Relaxed structures from a DFT study of interstitial H near the interface of orthorhombic Hf0.5Zr0.5O2(100) on amorphous SiO2

They can include metastable forms and reference structures, such as a clean host or a free molecule. Learned potentials proposed many of the starting structures, and made any amorphous part.

A periodic cell (HHf50O348Si74Zr50, charge -1), relaxed in HSE06:
523
Lattice="11.3553 11.343 0 -11.2586 11.343 0 0 0 25.8547" pbc="T T T"
O -1.613 7.967 0.017
O -0.092 10.242 0.052
O 6.476 12.51 0.142
O 2.937 17.35 0.149
O -1.563 19.31 0.053
O -0.047 21.569 0.079
O 2.878 5.978 0.17
O 4.952 7.615 0.24
O -6.354 7.66 0.238
O -4.498 12.389 0.197
O 0.339 6.759 0.322
O -4.032 8.84 0.256
O 7.255 8.819 0.308
O -1.934 13.226 0.289
O 0.415 18.119 0.327
O -8.847 10.916 0.389
O 2.463 10.92 0.379
O 9.373 13.243 0.386
O -6.366 15.446 0.414
O 4.988 15.546 0.379
Zr -2.217 4.049 0.897
Hf 1.068 4.95 0.951
Zr -8.853 13.164 0.961
Zr 2.474 13.167 0.968
Zr -2.133 15.459 0.969
Hf 1.171 16.322 0.987
Hf -7.742 9.291 1.071
Hf 3.59 9.303 1.071
Zr 6.877 10.795 1.142
Zr 0.004 8.577 1.199
Zr 0.041 19.912 1.238
Zr 4.65 5.813 1.297
Zr -4.463 10.667 1.304
Hf 5.991 14.174 1.322
Zr 4.693 17.205 1.321
Hf -3.067 7.381 1.406
Hf -0.784 11.939 1.444
Hf -5.342 14.106 1.38
Hf -3.032 18.725 1.433
Hf 10.495 11.909 1.456
O -2.501 10.749 1.758
O -7.02 12.941 1.788
O 4.28 13.018 1.82
O -0.402 3.709 1.854
O -4.721 6.241 1.894
O 1.873 8.459 1.892
O 8.77 10.704 1.883
O -0.339 15.05 1.859
O -4.667 17.503 1.867
O 1.923 19.793 1.9
O 2.021 3.401 2.444
O -5.999 10.078 2.41
O 5.404 10.098 2.368
O -3.566 14.652 2.445
O 0.921 1.08 2.462
O 0.992 12.425 2.463
O 2.059 14.736 2.465
O 7.737 14.707 2.46
O -2.421 5.633 2.596
O -1.389 7.938 2.562
O -2.368 16.935 2.608
O 3.195 16.918 2.629
O -1.34 19.254 2.59
O 3.231 5.591 2.68
O -7.145 7.895 2.675
O 4.167 7.938 2.667
O -0.259 10.226 2.691
O 6.564 12.394 2.715
O -0.224 21.547 2.72
O -4.786 12.351 2.763
O 0.717 6.152 2.938
O 0.744 17.503 2.947
O -3.815 8.721 2.951
O -8.297 10.74 3.041
O 3.053 10.739 3.014
O -5.963 15.365 3.012
O 5.328 15.461 2.999
O -1.506 1.62 3.133
O 7.525 8.549 3.064
O -1.457 12.966 3.111
Zr 0.248 2.846 3.611
Zr -4.233 5.128 3.65
Zr 2.436 7.329 3.613
Zr -6.675 11.844 3.619
Zr 4.691 11.862 3.578
Zr 0.307 14.186 3.627
Zr 2.468 18.665 3.629
Zr -2.023 9.7 3.72
Zr 9.245 9.683 3.745
Zr -4.205 16.458 3.661
Hf 3.43 4.077 4.026
Hf -0.997 6.298 4.008
Hf -5.647 8.588 3.968
Hf 5.668 8.604 3.951
Hf -10.058 10.879 3.994
Hf 1.287 10.876 3.973
Hf -3.304 13.153 4.028
Hf 8.003 13.165 4.022
Hf 3.486 15.414 4.004
Hf -0.958 17.644 4.035
O -0.954 4.248 4.53
O 5.826 6.528 4.48
O -5.457 6.551 4.498
O 1.275 8.798 4.507
O -3.185 11.106 4.539
O -7.742 13.332 4.473
O 3.582 13.326 4.473
O -0.901 15.587 4.539
O 1.316 20.138 4.522
O 8.109 11.112 4.564
O 0.519 1.282 5.036
O -6.229 10.343 5.03
O 5.081 10.355 5.019
O 0.578 12.617 5.025
O 2.761 5.82 5.127
O -1.724 8.097 5.051
O -3.95 14.901 5.067
O 7.355 14.914 5.07
O 2.823 17.153 5.112
O -1.67 19.424 5.091
O 1.689 3.551 5.236
O -2.82 5.831 5.231
O 1.743 14.888 5.242
O -2.783 17.164 5.235
O -7.35 8.082 5.275
O 3.964 8.085 5.267
O -0.572 10.377 5.27
O 6.25 12.649 5.332
O -0.536 21.717 5.289
O -5.048 12.636 5.354
O 0.196 6.539 5.717
O -4.323 8.831 5.668
O 6.971 8.834 5.696
O -8.818 11.096 5.72
O 2.488 11.088 5.713
O -6.563 15.608 5.716
O 4.744 15.611 5.716
O 0.259 17.878 5.722
O -2.066 13.375 5.755
O 9.23 13.381 5.768
Zr -2.192 4.088 6.3
Zr 4.584 6.35 6.276
Zr 0.089 8.631 6.263
Zr -4.44 10.888 6.288
Zr 6.862 10.899 6.287
Zr -8.947 13.144 6.285
Zr 2.377 13.138 6.274
Zr -2.142 15.426 6.303
Zr 4.635 17.687 6.28
Zr 0.131 19.973 6.279
Hf -3.175 7.432 6.588
Hf -7.649 9.683 6.614
Hf 3.667 9.683 6.603
Hf -0.877 11.976 6.603
Hf 10.416 11.979 6.612
Hf -3.131 18.777 6.598
Hf 1.37 5.141 6.654
Hf -5.394 14.226 6.666
Hf 5.915 14.232 6.66
Hf 1.425 16.477 6.657
O -4.874 6.256 7.122
O 1.933 8.577 7.134
O -4.828 17.591 7.118
O 1.978 19.925 7.148
O -0.356 3.998 7.178
O -2.62 10.856 7.183
O 8.679 10.854 7.198
O -7.12 13.103 7.195
O 4.192 13.104 7.197
O -0.305 15.341 7.18
O 0.827 1.143 7.595
O -1.407 7.97 7.638
O 0.883 12.488 7.59
O 3.152 5.671 7.693
O -5.896 10.249 7.652
O 5.41 10.249 7.656
O -3.627 14.788 7.724
O 7.679 14.793 7.726
O 3.199 17.018 7.691
O -1.359 19.31 7.658
O -2.528 5.704 7.846
O -0.263 10.227 7.823
O -2.478 17.043 7.849
O -0.22 21.569 7.835
O 1.993 3.404 7.939
O -7.03 7.995 7.876
O 4.279 7.994 7.869
O 2.044 14.749 7.945
O -4.732 12.516 7.991
O 6.575 12.518 7.985
O 0.766 6.289 8.338
O -3.778 8.593 8.322
O 7.53 8.582 8.336
O 0.815 17.628 8.342
O -1.527 1.775 8.429
O -8.23 10.84 8.375
O 3.078 10.841 8.366
O -1.476 13.118 8.421
O -6.006 15.319 8.421
O 5.3 15.325 8.42
Zr 0.184 2.896 8.947
Zr -4.361 5.236 8.911
Zr 2.508 7.446 8.872
Zr -2.073 9.752 8.878
Zr 9.231 9.75 8.889
Zr 0.234 14.238 8.946
Zr -4.312 16.577 8.911
Zr 2.554 18.787 8.88
Zr -6.511 11.996 8.959
Zr 4.796 11.996 8.958
Hf -10.079 10.833 9.146
Hf 1.231 10.838 9.139
Hf -1.089 6.435 9.175
Hf -1.039 17.777 9.183
Hf 3.43 4.054 9.343
Hf -5.595 8.722 9.286
Hf 5.711 8.723 9.286
Hf -3.317 13.285 9.349
Hf 3.48 15.396 9.348
Hf 7.986 13.287 9.352
O -5.594 6.631 9.69
O 5.713 6.629 9.687
O 1.226 8.786 9.653
O 1.271 20.126 9.664
O -0.982 4.374 9.828
O -0.93 15.715 9.833
O -2.988 11.296 9.979
O 8.317 11.299 9.988
O -7.708 13.329 9.999
O 3.598 13.329 9.999
O 0.657 1.23 10.098
O 0.701 12.573 10.099
O -1.695 8.174 10.227
O -6.123 10.487 10.241
O 5.178 10.486 10.245
O -1.646 19.516 10.24
O 2.741 5.845 10.252
O 2.79 17.186 10.257
O -2.884 5.993 10.399
O -0.579 10.395 10.357
O -3.945 15.067 10.411
O 7.36 15.069 10.413
O -2.835 17.333 10.402
O -0.533 21.739 10.368
O 3.901 8.22 10.547
O 1.615 3.56 10.622
O -7.406 8.221 10.556
O -5.049 12.816 10.636
O 6.255 12.817 10.636
O 1.665 14.901 10.633
O -4.274 8.981 10.942
O 7.03 8.982 10.946
O 0.018 6.576 11.007
O -6.586 15.671 11.045
O 0.068 17.917 11.014
O -2.139 2.236 11.144
O -9.027 10.862 11.122
O 2.281 10.865 11.115
O -2.088 13.577 11.141
O 4.721 15.672 11.05
Zr 4.465 6.424 11.44
Zr 0.135 8.685 11.437
Zr 4.512 17.77 11.446
Zr 0.18 20.028 11.448
Zr -2.257 4.3 11.489
Zr -9.075 12.91 11.507
Zr 2.229 12.912 11.51
Zr -2.207 15.64 11.491
Zr -4.561 10.986 11.682
Zr 6.742 10.987 11.684
Hf -1.274 11.772 11.657
Hf 10.025 11.773 11.664
Hf 1.238 5.284 11.842
Hf -3.066 7.582 11.828
Hf -3.02 18.923 11.831
Hf 1.285 16.624 11.852
Hf -5.346 14.41 12.102
Hf 5.958 14.412 12.108
O -4.915 6.41 12.153
O 6.391 6.405 12.152
O 1.821 8.265 12.287
Hf -7.955 9.522 12.32
Hf 3.356 9.521 12.305
O 1.866 19.611 12.301
O -0.437 4.013 12.511
O -0.392 15.354 12.523
O 0.272 1.503 12.593
O -2.847 11.149 12.595
O 8.452 11.153 12.604
O 0.321 12.847 12.597
O 3.009 5.839 12.824
O 3.054 17.188 12.831
O -1.412 8.211 12.876
O -0.337 10.354 12.935
O -1.367 19.55 12.885
O -0.301 21.698 12.945
O -2.522 5.831 12.985
O -7.795 12.355 12.969
O 3.508 12.359 12.973
O -2.475 17.172 12.988
O -6.14 10.419 13.082
O 5.163 10.42 13.08
O -5.177 12.635 13.136
O 6.123 12.636 13.139
O -6.683 7.767 13.183
O 4.623 7.766 13.174
O -3.804 15.18 13.226
O 7.502 15.183 13.227
O 1.896 3.295 13.26
O 1.937 14.64 13.28
Si 0.285 2.888 13.4
Si 0.327 14.227 13.413
O -4.008 8.316 13.525
O 7.295 8.312 13.528
Si -5.191 7.271 13.565
Si 6.112 7.267 13.563
O -6.726 14.78 13.566
O 4.577 14.784 13.57
O 0.805 5.869 13.764
Si -6.47 11.874 13.778
Si 4.831 11.873 13.781
O 0.851 17.213 13.773
Si -0.969 9.306 14.011
Si -0.931 20.648 14.02
Si -3.491 5.185 14.137
Si -3.446 16.525 14.138
O -8.597 9.881 14.189
O 2.713 9.877 14.174
Si 2.278 6.143 14.312
Si 2.324 17.492 14.321
Si 3.165 3.528 14.373
Si 3.213 14.875 14.384
O -4.812 6.055 14.61
O -4.77 17.393 14.608
O 0.306 8.748 14.813
O 0.347 20.099 14.825
O -0.257 2.694 14.858
O -0.232 14.019 14.865
O -2.096 9.629 15.126
O 9.194 9.615 15.132
O 2.894 4.906 15.162
O 2.529 7.459 15.19
Si 1.876 8.947 15.173
O 2.946 16.257 15.169
O 2.567 18.808 15.202
Si 1.916 20.298 15.189
O -6.504 12.031 15.406
O 4.796 12.025 15.408
O -2.613 5.011 15.479
O -8.402 13.714 15.468
O 2.911 13.723 15.484
O -2.572 16.352 15.483
O 0.398 11.648 15.997
O -10.905 11.656 15.994
Si -0.242 1.792 16.194
Si -0.216 13.118 16.202
Si -7.168 13.186 16.361
Si 4.147 13.185 16.369
O -1.809 7.38 16.452
O -6.217 14.505 16.53
O 5.116 14.491 16.532
O -1.751 18.714 16.459
Si -2.096 8.971 16.621
O -1.768 12.927 16.606
O 9.559 12.959 16.587
Si -2.058 20.302 16.628
Si -1.909 5.793 16.722
O 1.788 9.562 16.69
Si -1.867 17.129 16.727
O 1.819 20.914 16.707
O -0.513 5.041 17.054
O -0.475 16.37 17.061
Si 0.554 10.499 17.153
Si 0.58 21.854 17.157
O 0.543 2.665 17.303
O 0.565 13.99 17.316
O -3.787 14.419 17.322
O 7.542 14.415 17.345
O -3.522 9.197 17.412
O 7.776 9.155 17.428
O -0.85 9.69 17.39
O -0.823 21.043 17.391
Si -5.245 14.934 17.746
Si 6.08 14.927 17.752
O -7.599 12.748 17.867
O 3.719 12.757 17.878
Si -2.584 13.519 17.864
Si 8.757 13.521 17.866
Si -0.226 3.837 18.114
O -2.694 5.584 18.1
Si -0.203 15.165 18.123
O -5.188 16.51 18.14
O 6.126 16.508 18.121
O -2.655 16.923 18.105
O -10.492 11.347 18.519
O 0.876 11.319 18.514
O -1.566 3.113 18.702
O -3.198 12.3 18.709
O 8.179 12.269 18.682
O -1.552 14.45 18.702
Si -4.248 8.946 18.871
Si 7.071 8.923 18.901
Si -3.999 5.833 18.977
O -5.731 14.106 19.041
Si -3.949 17.159 19.002
O 5.594 14.108 19.053
O -4.027 7.406 19.237
O -5.86 9.091 19.173
O 5.46 9.065 19.202
O 0.662 4.356 19.33
O 7.298 7.385 19.295
Si -7.033 13.201 19.336
Si 4.293 13.202 19.349
O 0.671 15.673 19.352
O 1.288 6.914 19.703
O 1.317 18.228 19.693
O -3.528 9.964 19.899
O 7.792 9.959 19.905
Si 0.318 10.95 19.986
Si -2.813 11.403 19.99
Si 8.49 11.408 20.009
O 0.602 20.698 20.033
Si 0.348 22.274 19.995
O 0.568 9.379 20.098
O -1.241 11.232 20.065
O -6.572 11.895 20.138
O 4.743 11.884 20.137
O 10.059 11.224 20.179
O -3.878 5.116 20.405
Si 1.168 5.446 20.375
O -8.232 8.71 20.408
O 3.093 8.726 20.444
O -7.997 14.007 20.375
O 3.341 14.012 20.396
O -3.826 16.401 20.413
Si 1.173 16.773 20.389
Si 1.558 8.239 20.598
Si -6.627 8.808 20.599
Si 4.699 8.804 20.635
Si 1.586 19.567 20.565
O 2.638 5.099 20.91
O 2.627 16.419 20.949
O -10.253 11.725 21.16
O 1.004 11.793 21.16
O -6.192 15.657 21.242
O 5.085 15.768 21.206
O -6.101 7.472 21.348
O -3.25 12.197 21.301
O 7.974 12.243 21.255
Si 3.543 3.89 21.433
O 5.207 7.457 21.38
Si 3.597 15.253 21.444
O 0.199 5.523 21.672
O -6.265 9.952 21.689
O 5.074 9.957 21.711
Si -6.583 11.521 21.718
Si 4.73 11.525 21.723
Si -4.685 15.938 21.698
Si 6.599 15.999 21.675
O 0.194 16.885 21.676
O 1.066 7.94 22.113
O 1.087 19.297 22.086
O -4.017 14.585 22.245
O 7.231 14.629 22.187
O -7.997 11.783 22.391
O 3.292 11.76 22.357
Si -4.011 12.994 22.443
Si 7.263 13.048 22.434
O -5.507 12.4 22.538
O 5.767 12.438 22.548
Si -9.575 11.963 22.59
Si 1.727 11.997 22.577
O -4.809 5.796 22.826
Si 0.461 6.617 22.847
O -4.761 17.088 22.833
Si 0.489 17.982 22.842
Si -5.839 7.046 22.893
Si 5.479 7.006 22.914
O 3.311 3.647 23.02
O 3.41 14.998 23.037
O 1.355 2.093 23.172
O 1.432 13.472 23.174
O 4.14 18.048 23.645
O 4.102 6.667 23.671
O -0.9 6.755 23.695
O -10.064 10.883 23.702
O 1.232 10.916 23.687
O -0.856 18.118 23.717
O -5.134 8.238 23.754
O 6.211 8.174 23.78
O -3.18 12.74 23.809
O 8.13 12.848 23.755
O 1.672 17.581 23.846
O 1.629 6.213 23.867
Si 2.467 2.824 24.14
Si 2.549 14.186 24.153
Si 2.841 6.931 24.689
Si 2.884 18.296 24.668
O -7.974 13.067 24.973
O 3.343 13.067 24.979
O 2.676 8.456 25.186
O 2.726 19.821 25.173
Si -1.124 6.421 25.283
Si 5.899 8.64 25.279
Si -5.416 8.684 25.264
Si -10.163 11.068 25.289
Si 1.153 11.087 25.276
Si -3.321 13.237 25.313
Si -1.053 17.778 25.307
Si 7.982 12.94 25.354
O 1.843 3.557 25.496
O -0.629 4.78 25.523
H 8.284 11.35 25.485
O 1.928 14.918 25.518
O 5.207 10.062 25.603
O -0.558 16.14 25.56
O -6.079 10.107 25.656
O 7.541 14.585 25.699
O -3.813 14.735 25.672
O 0.585 1.187 25.802
O -2.673 5.88 25.823
O 0.641 12.548 25.797
O -2.602 17.224 25.848
